Relaxed structures from a DFT study of these cases:
- tetrakis(dimethylamido)hafnium adsorbed on a full inhibitor layer of methanethiol (bound by MeSH → CH3S* + ½ H2; 6.1 per nm²) on bare Cu(111)
- the reaction Hf(NMe2)4 → C8H23HfN4* + H* (by C-H scission; Hf(NMe2)4 = tetrakis(dimethylamido)hafnium) at a full inhibitor layer of methanethiol (bound by MeSH → CH3S* + ½ H2; 6.1 per nm²) on bare Cu(111)
- the reaction [CH3S]* + Hf(NMe2)4 → NMe2* + [CH3S]Hf(NMe2)3 (Hf(NMe2)4 = tetrakis(dimethylamido)hafnium) at a full inhibitor layer of methanethiol (bound by MeSH → CH3S* + ½ H2; 6.1 per nm²) on bare Cu(111)
- the reaction Hf(NMe2)4 → Hf(NMe2)3* + NMe2* (Hf(NMe2)4 = tetrakis(dimethylamido)hafnium) at a full inhibitor layer of methanethiol (bound by MeSH → CH3S* + ½ H2; 6.1 per nm²) on bare Cu(111)
- tetrakis(dimethylamido)hafnium adsorbed on a full inhibitor layer of methanethiol (bound by MeSH → CH3S* + ½ H2; 6.1 per nm²), less one molecule per cell, on bare Cu(111)
- the reaction Hf(NMe2)4 → Hf(NMe2)3* + NMe2* (Hf(NMe2)4 = tetrakis(dimethylamido)hafnium) at a full inhibitor layer of methanethiol (bound by MeSH → CH3S* + ½ H2; 6.1 per nm²), less one molecule per cell, on bare Cu(111)
- the reaction [CH3S]* + Hf(NMe2)4 → NMe2* + [CH3S]Hf(NMe2)3 (Hf(NMe2)4 = tetrakis(dimethylamido)hafnium) at a full inhibitor layer of methanethiol (bound by MeSH → CH3S* + ½ H2; 6.1 per nm²), less one molecule per cell, on bare Cu(111)
- the reaction Hf(NMe2)4 → C8H23HfN4* + H* (by C-H scission; Hf(NMe2)4 = tetrakis(dimethylamido)hafnium) at a full inhibitor layer of methanethiol (bound by MeSH → CH3S* + ½ H2; 6.1 per nm²), less one molecule per cell, on bare Cu(111)

They can include metastable forms and reference structures, such as a clean host or a free molecule. Learned potentials proposed many of the starting structures, and made any amorphous part.

A slab (C16Cu108H48HfN4S8), relaxed in r2SCAN+rVV10 with the first 54 atoms held:
185
Lattice="13.0813 0 0 -6.5407 11.3288 0 0 0 30" pbc="T T F"
Cu 2.907 0 6
Cu 7.267 0 6
Cu 11.628 0 6
Cu 0.727 1.259 6
Cu 5.087 1.259 6
Cu 9.448 1.259 6
Cu -1.454 2.518 6
Cu 2.907 2.518 6
Cu 7.267 2.518 6
Cu 0.727 3.776 6
Cu 5.087 3.776 6
Cu 9.448 3.776 6
Cu -1.454 5.035 6
Cu 2.907 5.035 6
Cu 7.267 5.035 6
Cu -3.634 6.294 6
Cu 0.727 6.294 6
Cu 5.087 6.294 6
Cu -1.454 7.553 6
Cu 2.907 7.553 6
Cu 7.267 7.553 6
Cu -3.634 8.811 6
Cu 0.727 8.811 6
Cu 5.087 8.811 6
Cu -5.814 10.07 6
Cu -1.453 10.07 6
Cu 2.907 10.07 6
Cu 1.454 0 8.056
Cu 5.814 0 8.056
Cu 10.174 0 8.056
Cu -0.727 1.259 8.056
Cu 3.634 1.259 8.056
Cu 7.994 1.259 8.056
Cu 1.454 2.518 8.056
Cu 5.814 2.518 8.056
Cu 10.174 2.518 8.056
Cu -0.727 3.776 8.056
Cu 3.634 3.776 8.056
Cu 7.994 3.776 8.056
Cu -2.907 5.035 8.056
Cu 1.454 5.035 8.056
Cu 5.814 5.035 8.056
Cu -0.727 6.294 8.056
Cu 3.634 6.294 8.056
Cu 7.994 6.294 8.056
Cu -2.907 7.553 8.056
Cu 1.454 7.553 8.056
Cu 5.814 7.553 8.056
Cu -5.087 8.811 8.056
Cu -0.727 8.811 8.056
Cu 3.634 8.811 8.056
Cu -2.907 10.07 8.056
Cu 1.454 10.07 8.056
Cu 5.814 10.07 8.056
Cu 2.181 1.247 10.094
Cu 10.876 1.238 10.136
Cu 6.538 1.275 10.099
Cu -0.017 2.511 10.085
Cu 4.342 2.522 10.121
Cu 6.557 3.74 10.099
Cu 2.168 3.751 10.071
Cu 10.9 3.754 10.136
Cu -0.023 5.012 10.128
Cu 4.355 5.023 10.067
Cu 8.716 4.994 10.119
Cu -2.164 6.292 10.078
Cu 2.181 6.305 10.105
Cu 6.536 6.273 10.128
Cu 0.005 7.543 10.085
Cu 4.365 7.532 10.112
Cu 8.71 7.549 10.057
Cu -2.189 8.792 10.11
Cu 2.158 8.805 10.108
Cu 6.519 8.793 10.102
Cu -0.011 10.045 10.096
Cu -4.377 10.058 10.105
Cu -2.177 11.317 10.089
Cu 2.199 11.325 10.104
Cu 6.51 11.298 10.117
Cu 8.74 2.524 10.172
Cu 4.361 10.056 10.152
Cu -3.638 6.311 12.005
Cu 0.701 11.306 12.035
Cu 0.717 1.227 12.058
Cu 5.131 1.332 12.13
Cu 11.654 2.441 12.141
Cu 0.699 3.768 12.145
Cu 5.111 3.794 12.108
Cu 2.888 5.028 12.056
Cu 0.747 6.254 12.098
Cu 7.262 7.503 12.117
Cu -3.575 8.76 12.119
Cu -1.454 10.036 12.136
Cu 2.837 10.073 12.146
Cu -3.685 11.318 12.117
Cu 9.412 1.23 12.238
Cu 2.932 2.535 12.181
Cu 7.315 2.503 12.232
Cu 7.326 4.969 12.156
Cu -1.465 5.062 12.177
Cu 5.036 6.255 12.17
Cu -1.439 7.521 12.163
Cu 2.889 7.535 12.17
Cu 5.118 8.747 12.171
Cu 0.711 8.819 12.201
Cu 7.207 10.086 12.154
Cu 9.547 3.757 12.304
Cu 5.046 11.314 12.253
S 4.286 0.096 13.827
N -2.587 4.727 13.841
H 8.82 6.046 13.943
S 7.988 8.774 13.863
S 1.726 3.066 14.026
S 5.931 5.086 13.984
S -0.134 7.717 14.022
S 3.735 8.813 13.959
H 6.789 0.026 14.315
S 8.434 1.807 14.305
S 11.621 0.905 14.409
H -0.918 3.555 14.415
H 4.41 3.259 14.618
H 2.991 5.069 14.579
C 9.648 5.673 14.562
H 0.88 0.325 14.657
C -1.573 4.332 14.797
H -2.859 6.536 14.929
H 1.815 10.79 14.947
C 7.639 0.282 14.951
H 6.108 2.923 15.025
C 5.329 3.682 15.022
C 2.159 4.534 15.033
H -0.958 5.197 15.098
H 1.295 5.197 15.085
H 4.087 6.733 15.141
H -2.071 8.757 15.079
C -0.024 0.147 15.236
H 2.399 7.327 15.319
C 3.453 7.603 15.312
H 6.201 8.095 15.333
H 6.33 10.407 15.292
H 9.18 5.171 15.419
C 7.287 8.042 15.396
C -1.036 8.59 15.371
C 3.58 0.284 15.504
H 2.972 1.19 15.52
H 7.597 7.002 15.479
H -0.551 9.544 15.57
H -2.045 4 15.745
H -3.58 10.739 15.71
H 7.281 0.467 15.966
H 5.161 4.069 16.028
H 2.439 4.198 16.034
H 0.129 2.987 16.125
H 4.4 0.351 16.22
H 0.066 0.569 16.235
H 7.654 8.621 16.244
H -0.985 7.95 16.252
H 3.727 8.083 16.25
H 3.869 10.379 16.398
Hf 10.199 1.909 16.478
H 7.493 4.503 16.696
H 7.335 2.748 16.813
H 2.33 9.79 17.035
C 0.046 2.868 17.204
C 7.791 3.62 17.285
C 3.207 10.413 17.272
N 9.228 3.476 17.367
H 0.94 2.315 17.535
N 9.364 0.446 17.576
N -1.164 2.164 17.569
H 0.101 3.865 17.673
H 9.574 5.544 17.664
C 9.801 4.567 18.124
H 3.731 9.943 18.118
H -2.197 4.467 18.187
H 7.347 3.73 18.287
H 0.991 11.315 18.522
C 8.48 0.512 18.715
H 8.257 1.548 18.966
C 11.971 1.809 18.976
H 9.397 4.596 19.147
H -0.248 1.158 19.187
H 11.065 1.291 19.288
H 8.933 0.034 19.598
H -0.997 2.704 19.609

A slab (C16Cu108H48HfN4S8), relaxed in r2SCAN+rVV10 with the first 54 atoms held:
185
Lattice="13.0813 0 0 -6.5407 11.3288 0 0 0 30" pbc="T T F"
Cu 2.907 0 6
Cu 7.267 0 6
Cu 11.628 0 6
Cu 0.727 1.259 6
Cu 5.087 1.259 6
Cu 9.448 1.259 6
Cu -1.454 2.518 6
Cu 2.907 2.518 6
Cu 7.267 2.518 6
Cu 0.727 3.776 6
Cu 5.087 3.776 6
Cu 9.448 3.776 6
Cu -1.454 5.035 6
Cu 2.907 5.035 6
Cu 7.267 5.035 6
Cu -3.634 6.294 6
Cu 0.727 6.294 6
Cu 5.087 6.294 6
Cu -1.454 7.553 6
Cu 2.907 7.553 6
Cu 7.267 7.553 6
Cu -3.634 8.811 6
Cu 0.727 8.811 6
Cu 5.087 8.811 6
Cu -5.814 10.07 6
Cu -1.453 10.07 6
Cu 2.907 10.07 6
Cu 1.454 0 8.056
Cu 5.814 0 8.056
Cu 10.174 0 8.056
Cu -0.727 1.259 8.056
Cu 3.634 1.259 8.056
Cu 7.994 1.259 8.056
Cu 1.454 2.518 8.056
Cu 5.814 2.518 8.056
Cu 10.174 2.518 8.056
Cu -0.727 3.776 8.056
Cu 3.634 3.776 8.056
Cu 7.994 3.776 8.056
Cu -2.907 5.035 8.056
Cu 1.454 5.035 8.056
Cu 5.814 5.035 8.056
Cu -0.727 6.294 8.056
Cu 3.634 6.294 8.056
Cu 7.994 6.294 8.056
Cu -2.907 7.553 8.056
Cu 1.454 7.553 8.056
Cu 5.814 7.553 8.056
Cu -5.087 8.811 8.056
Cu -0.727 8.811 8.056
Cu 3.634 8.811 8.056
Cu -2.907 10.07 8.056
Cu 1.454 10.07 8.056
Cu 5.814 10.07 8.056
Cu 2.188 1.25 10.102
Cu 10.878 1.243 10.146
Cu 6.539 1.263 10.117
Cu -0.02 2.531 10.093
Cu 4.364 2.507 10.116
Cu 2.167 3.745 10.073
Cu 6.557 3.735 10.09
Cu 10.898 3.754 10.14
Cu -0.024 5.035 10.119
Cu 4.343 5.014 10.089
Cu 8.719 4.995 10.118
Cu -2.174 6.299 10.071
Cu 2.186 6.279 10.115
Cu 6.533 6.259 10.106
Cu -0.002 7.537 10.086
Cu 4.368 7.522 10.114
Cu 8.698 7.554 10.055
Cu -2.216 8.806 10.11
Cu 2.182 8.796 10.126
Cu 6.522 8.798 10.123
Cu -0.002 10.04 10.084
Cu -4.371 10.084 10.088
Cu 4.369 10.07 10.121
Cu -2.179 11.316 10.098
Cu 2.203 11.326 10.108
Cu 6.512 11.316 10.104
Cu 8.743 2.525 10.17
Cu 9.42 6.329 12.001
Cu 0.733 11.268 12.046
Cu 0.747 1.283 12.055
Cu 5.143 3.739 12.107
Cu 0.673 3.788 12.14
Cu 7.335 4.933 12.144
Cu 2.899 4.96 12.127
Cu 0.744 6.27 12.119
Cu 7.225 7.445 12.1
Cu -1.533 7.587 12.126
Cu -3.677 8.821 12.131
Cu -1.442 10.043 12.108
Cu -5.842 10.144 12.114
Cu 2.877 0.023 12.164
Cu 11.63 -0.001 12.248
Cu 9.432 1.24 12.238
Cu 5.144 1.264 12.187
Cu 11.665 2.446 12.171
Cu 2.952 2.505 12.151
Cu 7.326 2.472 12.222
Cu -1.478 5.089 12.153
Cu 5.051 6.215 12.17
Cu 2.919 7.442 12.164
Cu 0.74 8.792 12.167
Cu 5.076 8.788 12.157
Cu 2.908 10.095 12.154
Cu 9.553 3.77 12.321
N -2.524 4.75 13.844
S 7.832 8.772 13.832
S 4.258 0.111 13.947
S -0.156 7.564 13.897
S 3.569 8.677 13.94
S 2.038 3.793 13.972
S 6.066 5.219 13.997
H 8.944 6.153 13.962
S 8.566 1.831 14.333
H 6.849 0.126 14.353
S 11.785 0.913 14.399
H -0.903 3.511 14.413
H 4.499 3.453 14.635
C -3.308 5.75 14.56
H -5.682 11.173 14.575
C -1.502 4.338 14.783
H -2.671 6.585 14.887
C 7.71 0.346 14.988
H 0.963 1.571 14.984
H 6.196 3.018 14.968
C 5.454 3.815 15.01
H -0.821 5.173 15.025
H 3.344 5.608 14.96
H 5.319 7.406 15.042
H 1.855 10.829 14.982
C 0.373 0.663 15.101
H 1.592 5.866 15.142
C 2.394 5.13 15.195
H -3.259 8.979 15.221
C 4.744 8.294 15.3
H -0.617 9.502 15.276
H 3.2 1.778 15.364
H 9.303 5.298 15.444
C -0.063 8.575 15.425
C -4.313 8.784 15.415
H 5.414 9.144 15.426
C 3.82 0.901 15.547
H 0.988 8.784 15.626
H -1.963 4.086 15.762
H -4.451 7.817 15.896
H 7.365 0.543 16.004
H 5.339 4.176 16.033
H -4.737 9.571 16.04
H 3.275 0.172 16.147
H 4.743 1.186 16.053
H 0.262 0.43 16.161
H 0.204 3.33 16.205
H 2.431 4.666 16.182
H -0.499 7.994 16.238
H 4.159 8.124 16.204
H 4.08 10.538 16.422
Hf 10.339 1.998 16.469
H 7.654 4.624 16.7
H 7.473 2.869 16.768
H 2.583 9.856 17.058
C 0.18 3.001 17.242
C 7.932 3.723 17.27
C 3.416 10.537 17.291
H 1.098 2.416 17.416
N 9.367 3.556 17.369
N -1.003 2.221 17.543
N 9.492 0.548 17.571
H 9.746 5.612 17.705
H 0.248 3.892 17.887
H 3.969 10.11 18.143
H -2.057 4.502 18.238
C 9.945 4.625 18.154
H 7.475 3.813 18.268
H 1.128 11.319 18.473
C 8.574 0.581 18.683
H 8.28 1.605 18.907
C -0.893 1.725 18.906
H 0.007 1.103 19.031
H 11.318 1.132 19.181
H 9.521 4.647 19.169
H 9.03 0.15 19.588
H -0.806 2.556 19.624

A slab (C8Cu108H24S8), relaxed in r2SCAN+rVV10 with the first 54 atoms held:
148
Lattice="13.0813 0 0 -6.5407 11.3288 0 0 0 25" pbc="T T F"
Cu 2.907 0 6
Cu 7.267 0 6
Cu 11.628 0 6
Cu 0.727 1.259 6
Cu 5.087 1.259 6
Cu 9.448 1.259 6
Cu -1.454 2.518 6
Cu 2.907 2.518 6
Cu 7.267 2.518 6
Cu 0.727 3.776 6
Cu 5.087 3.776 6
Cu 9.448 3.776 6
Cu -1.454 5.035 6
Cu 2.907 5.035 6
Cu 7.267 5.035 6
Cu -3.634 6.294 6
Cu 0.727 6.294 6
Cu 5.087 6.294 6
Cu -1.454 7.553 6
Cu 2.907 7.553 6
Cu 7.267 7.553 6
Cu -3.634 8.811 6
Cu 0.727 8.811 6
Cu 5.087 8.811 6
Cu -5.814 10.07 6
Cu -1.453 10.07 6
Cu 2.907 10.07 6
Cu 1.454 0 8.056
Cu 5.814 0 8.056
Cu 10.174 0 8.056
Cu -0.727 1.259 8.056
Cu 3.634 1.259 8.056
Cu 7.994 1.259 8.056
Cu 1.454 2.518 8.056
Cu 5.814 2.518 8.056
Cu 10.174 2.518 8.056
Cu -0.727 3.776 8.056
Cu 3.634 3.776 8.056
Cu 7.994 3.776 8.056
Cu -2.907 5.035 8.056
Cu 1.454 5.035 8.056
Cu 5.814 5.035 8.056
Cu -0.727 6.294 8.056
Cu 3.634 6.294 8.056
Cu 7.994 6.294 8.056
Cu -2.907 7.553 8.056
Cu 1.454 7.553 8.056
Cu 5.814 7.553 8.056
Cu -5.087 8.811 8.056
Cu -0.727 8.811 8.056
Cu 3.634 8.811 8.056
Cu -2.907 10.07 8.056
Cu 1.454 10.07 8.056
Cu 5.814 10.07 8.056
Cu 10.897 1.25 10.141
Cu 6.525 1.257 10.104
Cu -0.005 2.525 10.102
Cu 4.362 2.503 10.109
Cu 8.718 2.504 10.092
Cu 2.167 3.743 10.084
Cu 6.555 3.752 10.111
Cu 10.901 3.753 10.096
Cu 0.003 5.03 10.107
Cu 4.347 5.024 10.095
Cu 8.686 5.021 10.107
Cu -2.183 6.309 10.079
Cu 2.184 6.278 10.116
Cu 6.535 6.286 10.133
Cu -0.009 7.532 10.089
Cu 4.366 7.516 10.11
Cu 8.703 7.549 10.073
Cu -2.207 8.806 10.114
Cu 2.179 8.791 10.123
Cu 6.527 8.802 10.13
Cu 0.006 10.047 10.093
Cu -4.358 10.086 10.093
Cu 4.364 10.061 10.104
Cu -2.183 11.318 10.099
Cu 2.202 11.317 10.103
Cu 6.534 11.317 10.09
Cu 2.161 1.247 10.154
Cu 5.12 3.745 12.094
Cu 9.483 3.806 12.106
Cu 2.918 4.971 12.133
Cu -1.477 5.066 12.09
Cu 0.751 6.287 12.143
Cu 9.449 6.272 12.073
Cu -3.659 8.812 12.133
Cu 5.087 8.766 12.142
Cu -1.429 10.035 12.104
Cu -5.803 10.116 12.117
Cu 0.732 11.28 12.071
Cu 2.889 0.016 12.201
Cu 0.696 1.283 12.159
Cu 5.124 1.264 12.183
Cu 9.466 1.26 12.17
Cu 2.94 2.504 12.157
Cu 7.271 2.485 12.181
Cu -1.447 2.605 12.184
Cu 0.684 3.825 12.174
Cu 7.314 4.986 12.217
Cu 5.077 6.221 12.209
Cu 2.93 7.441 12.153
Cu 7.276 7.496 12.152
Cu -1.536 7.566 12.159
Cu 0.72 8.77 12.167
Cu 2.886 10.107 12.158
Cu 5.095 11.256 12.154
S 12.191 1.171 13.95
S -0.196 7.409 13.95
S 7.922 8.737 13.925
S 3.553 8.791 13.89
S 4.345 0.103 13.956
S 8.521 2.122 14.032
S 2.09 3.823 13.967
S 6.173 5.524 14.1
H 4.762 3.577 14.611
H 7.061 0.321 14.788
H 0.992 0.018 14.972
H 3.314 5.671 14.995
H -3.589 7.213 14.968
C 8.012 0.735 15.124
H 6.452 3.374 15.14
C 5.617 4.072 15.073
H -3.05 8.911 15.115
H -0.437 9.515 15.123
H 2.242 11.293 15.099
C 0.407 0.903 15.223
C 2.402 5.125 15.235
H 1.55 5.803 15.23
C -3.904 8.235 15.175
H 1.233 8.879 15.243
H 5.269 9.809 15.247
H 1.041 1.788 15.253
H 3.384 1.871 15.308
H 5.339 8.023 15.319
C 0.173 8.626 15.278
C 4.685 8.894 15.332
C 3.961 0.974 15.527
H 4.902 1.234 16.013
H 7.91 1.133 16.135
H 5.34 4.432 16.064
H 3.386 0.296 16.156
H -0.104 0.77 16.176
H 2.493 4.623 16.199
H -0.077 8.151 16.227
H -4.378 8.297 16.154
H 4.069 8.908 16.231

A slab (C16Cu108H48HfN4S8), relaxed in r2SCAN+rVV10 with the first 54 atoms held:
185
Lattice="13.0813 0 0 -6.5407 11.3288 0 0 0 30" pbc="T T F"
Cu 2.907 0 6
Cu 7.267 0 6
Cu 11.628 0 6
Cu 0.727 1.259 6
Cu 5.087 1.259 6
Cu 9.448 1.259 6
Cu -1.454 2.518 6
Cu 2.907 2.518 6
Cu 7.267 2.518 6
Cu 0.727 3.776 6
Cu 5.087 3.776 6
Cu 9.448 3.776 6
Cu -1.454 5.035 6
Cu 2.907 5.035 6
Cu 7.267 5.035 6
Cu -3.634 6.294 6
Cu 0.727 6.294 6
Cu 5.087 6.294 6
Cu -1.454 7.553 6
Cu 2.907 7.553 6
Cu 7.267 7.553 6
Cu -3.634 8.811 6
Cu 0.727 8.811 6
Cu 5.087 8.811 6
Cu -5.814 10.07 6
Cu -1.453 10.07 6
Cu 2.907 10.07 6
Cu 1.454 0 8.056
Cu 5.814 0 8.056
Cu 10.174 0 8.056
Cu -0.727 1.259 8.056
Cu 3.634 1.259 8.056
Cu 7.994 1.259 8.056
Cu 1.454 2.518 8.056
Cu 5.814 2.518 8.056
Cu 10.174 2.518 8.056
Cu -0.727 3.776 8.056
Cu 3.634 3.776 8.056
Cu 7.994 3.776 8.056
Cu -2.907 5.035 8.056
Cu 1.454 5.035 8.056
Cu 5.814 5.035 8.056
Cu -0.727 6.294 8.056
Cu 3.634 6.294 8.056
Cu 7.994 6.294 8.056
Cu -2.907 7.553 8.056
Cu 1.454 7.553 8.056
Cu 5.814 7.553 8.056
Cu -5.087 8.811 8.056
Cu -0.727 8.811 8.056
Cu 3.634 8.811 8.056
Cu -2.907 10.07 8.056
Cu 1.454 10.07 8.056
Cu 5.814 10.07 8.056
Cu 2.188 1.232 10.102
Cu 6.537 1.248 10.117
Cu 10.916 1.27 10.139
Cu -0.022 2.527 10.087
Cu 4.366 2.494 10.089
Cu 8.728 2.5 10.089
Cu 2.145 3.73 10.095
Cu 6.539 3.749 10.104
Cu 4.371 5.027 10.071
Cu 8.718 5.009 10.084
Cu -2.176 6.287 10.079
Cu 2.159 6.287 10.091
Cu 6.544 6.278 10.091
Cu -0.01 7.522 10.131
Cu 4.327 7.525 10.121
Cu 8.701 7.573 10.11
Cu -2.186 8.788 10.146
Cu 2.196 8.795 10.124
Cu 6.525 8.788 10.094
Cu -4.356 10.065 10.087
Cu -0.008 10.056 10.074
Cu 4.359 10.06 10.09
Cu -2.197 11.303 10.12
Cu 2.177 11.307 10.108
Cu 6.509 11.315 10.083
Cu -2.185 3.783 10.17
Cu 0 5.04 10.185
Cu 0.705 1.237 12.032
Cu 2.921 4.963 11.984
Cu 9.419 6.304 12.028
Cu 7.328 0.004 12.138
Cu 9.474 1.243 12.105
Cu 2.881 2.471 12.141
Cu 5.11 3.799 12.103
Cu 7.29 5.004 12.108
Cu 5.064 6.264 12.15
Cu 0.737 8.793 12.065
Cu 5.083 8.76 12.106
Cu -1.472 10.038 12.145
Cu 7.232 10.07 12.064
Cu 11.638 0.029 12.203
Cu 5.093 1.177 12.15
Cu -1.454 2.535 12.242
Cu 7.269 2.491 12.155
Cu 0.714 3.743 12.204
Cu 9.441 3.814 12.198
Cu -1.491 5.078 12.203
Cu -1.45 7.538 12.2
Cu 2.92 7.472 12.245
Cu 7.263 7.588 12.177
Cu -3.664 8.792 12.193
Cu 2.922 10.024 12.169
Cu -3.71 11.319 12.213
Cu 0.773 6.29 12.283
S 4.382 2.486 13.859
H 2.661 4.601 13.86
S 6.438 6.41 13.924
N 2.025 6.652 13.86
S -0.096 10.32 13.908
S 8.572 2.723 14.006
S 4.307 10.168 13.984
S -3.634 10.031 14.103
S -1.558 6.243 14.217
S -0.333 3.168 14.264
H 1.132 1.239 14.37
C 2.51 5.462 14.529
H -3.714 7.289 14.504
H 1.44 8.568 14.538
H 7.033 9.819 14.608
H 9.27 5.523 14.753
C 1.811 7.623 14.923
H -0.486 0.872 15.002
C 0.311 1.616 14.986
H 6.607 3.796 14.982
C -3.232 6.421 14.955
H 9.479 0.516 15.092
H 3.455 5.634 15.063
H 6.109 1.001 15.2
C -5.112 9.81 15.167
H 1.772 5.098 15.266
H 5.278 7.999 15.348
C 7.55 3.421 15.373
C 3.327 10.866 15.374
C -0.46 11.268 15.429
H 3.222 1.224 15.548
C 3.572 2.256 15.491
C 5.82 7.07 15.523
H 2.752 7.81 15.466
H 2.736 2.949 15.586
H 2.506 10.186 15.593
H 1.078 7.246 15.653
H -5.005 8.852 15.673
H -1.451 10.975 15.777
H 8.109 4.221 15.856
H -1.133 8.153 15.851
H -5.123 10.608 15.911
H 0.681 1.812 15.99
H 5.168 6.325 15.975
H -3.124 6.579 16.03
H 7.372 2.616 16.087
H 6.677 7.243 16.173
H 3.988 10.946 16.238
H 0.297 11.009 16.169
H 4.314 2.446 16.267
H 11.186 2.08 16.359
Hf -0.747 4.831 16.385
H 9.509 2.27 16.837
C -1.039 8.042 16.931
C 10.54 2.506 17.129
N 10.739 3.938 17.247
N -0.835 6.66 17.317
H -0.197 8.669 17.262
H 1.957 5.874 17.391
H -1.945 8.457 17.402
N 0.824 4.098 17.492
H 2.925 4.398 17.541
C 1.988 4.886 17.852
H -0.074 2.269 18.035
H 8.795 4.261 17.999
H 10.741 1.987 18.08
H 1.697 2.253 18.063
C 9.841 4.5 18.235
C 0.806 2.872 18.261
H -3.139 5.584 18.277
C -0.655 6.603 18.764
H 2.042 5.026 18.943
H -0.536 5.575 19.114
H 0.231 7.174 19.079
H 10.041 4.098 19.24
H 0.799 3.078 19.343
H -1.521 7.035 19.286

A slab (C9Cu108H27NS7), relaxed in r2SCAN+rVV10 with the first 54 atoms held:
152
Lattice="13.0813 0 0 -6.5407 11.3288 0 0 0 30" pbc="T T F"
Cu 2.907 0 6
Cu 7.267 0 6
Cu 11.628 0 6
Cu 0.727 1.259 6
Cu 5.087 1.259 6
Cu 9.448 1.259 6
Cu -1.454 2.518 6
Cu 2.907 2.518 6
Cu 7.267 2.518 6
Cu 0.727 3.776 6
Cu 5.087 3.776 6
Cu 9.448 3.776 6
Cu -1.454 5.035 6
Cu 2.907 5.035 6
Cu 7.267 5.035 6
Cu -3.634 6.294 6
Cu 0.727 6.294 6
Cu 5.087 6.294 6
Cu -1.454 7.553 6
Cu 2.907 7.553 6
Cu 7.267 7.553 6
Cu -3.634 8.811 6
Cu 0.727 8.811 6
Cu 5.087 8.811 6
Cu -5.814 10.07 6
Cu -1.453 10.07 6
Cu 2.907 10.07 6
Cu 1.454 0 8.056
Cu 5.814 0 8.056
Cu 10.174 0 8.056
Cu -0.727 1.259 8.056
Cu 3.634 1.259 8.056
Cu 7.994 1.259 8.056
Cu 1.454 2.518 8.056
Cu 5.814 2.518 8.056
Cu 10.174 2.518 8.056
Cu -0.727 3.776 8.056
Cu 3.634 3.776 8.056
Cu 7.994 3.776 8.056
Cu -2.907 5.035 8.056
Cu 1.454 5.035 8.056
Cu 5.814 5.035 8.056
Cu -0.727 6.294 8.056
Cu 3.634 6.294 8.056
Cu 7.994 6.294 8.056
Cu -2.907 7.553 8.056
Cu 1.454 7.553 8.056
Cu 5.814 7.553 8.056
Cu -5.087 8.811 8.056
Cu -0.727 8.811 8.056
Cu 3.634 8.811 8.056
Cu -2.907 10.07 8.056
Cu 1.454 10.07 8.056
Cu 5.814 10.07 8.056
Cu 2.189 1.221 10.101
Cu 6.531 1.265 10.114
Cu 10.914 1.262 10.124
Cu -0.016 2.521 10.078
Cu 4.372 2.495 10.088
Cu 8.709 2.495 10.088
Cu 2.158 3.746 10.094
Cu 6.525 3.781 10.139
Cu 10.884 3.759 10.105
Cu 0.01 5.026 10.133
Cu 4.36 5.006 10.073
Cu 8.697 5.011 10.111
Cu -2.193 6.279 10.067
Cu 2.169 6.298 10.11
Cu 6.538 6.284 10.086
Cu 0.007 7.527 10.11
Cu 4.309 7.546 10.137
Cu 8.701 7.555 10.118
Cu -2.197 8.814 10.11
Cu 2.184 8.803 10.136
Cu 6.509 8.777 10.134
Cu -4.361 10.048 10.092
Cu -0.006 10.061 10.075
Cu 4.361 10.064 10.087
Cu -2.19 11.322 10.141
Cu 2.194 11.325 10.113
Cu 6.524 11.312 10.092
Cu 2.913 4.98 12.033
Cu 7.335 0.071 12.093
Cu 0.725 1.236 12.066
Cu 9.534 1.271 12.149
Cu 2.91 2.467 12.093
Cu 7.253 2.578 12.145
Cu -1.488 5.058 12.105
Cu -3.607 6.27 12.092
Cu 5.037 6.265 12.065
Cu -1.465 7.51 12.077
Cu 0.725 8.79 12.093
Cu -1.478 10.039 12.137
Cu 7.24 10.052 12.085
Cu 11.655 0.031 12.168
Cu 5.06 1.229 12.207
Cu -1.426 2.542 12.181
Cu 0.792 3.721 12.188
Cu 5.038 3.793 12.183
Cu 9.43 3.77 12.159
Cu 7.232 5.052 12.196
Cu 0.725 6.215 12.238
Cu 7.217 7.565 12.187
Cu 5.021 8.719 12.181
Cu -3.661 8.75 12.199
Cu 2.942 10.054 12.152
Cu -3.704 11.315 12.217
Cu 2.82 7.504 12.368
S 0.001 10.287 13.812
N 1.707 6.647 13.931
S 8.603 2.255 13.955
S -0.472 3.444 14.036
S 4.561 10.064 13.965
S 4.92 2.542 14.065
H 3.29 5.216 14.077
S 7.427 6.326 14.055
S -3.599 10.003 14.076
H 0.013 7.832 14.446
H 2.52 2.83 14.527
H 0.62 1.367 14.71
C 2.503 5.686 14.686
H 5.196 7.022 14.753
H -5.922 10.412 14.767
C 0.722 7.144 14.897
C 3.372 2.382 15.039
H 10.232 3.725 15.022
H 1.865 4.89 15.096
H 5.508 5.295 15.113
C 5.928 6.301 15.118
H 2.543 9.291 15.069
C -5.078 9.839 15.147
H 2.678 11.072 15.112
H 3.18 1.321 15.203
C -0.13 2.023 15.152
C 9.215 3.404 15.249
H 7.729 8.785 15.193
C 3.218 10.131 15.22
H 12.026 1.466 15.297
H 8.55 4.266 15.284
H 0.158 6.298 15.316
H 6.608 0.659 15.504
H 3.012 6.18 15.529
C -0.335 10.976 15.47
H -1.413 10.979 15.621
H 1.215 7.657 15.74
H 3.532 2.892 15.991
H 0.23 2.416 16.103
H 6.238 6.572 16.128
H -4.799 10.2 16.137
H 9.189 2.856 16.191
H 3.696 10.071 16.198
H 0.154 10.33 16.199
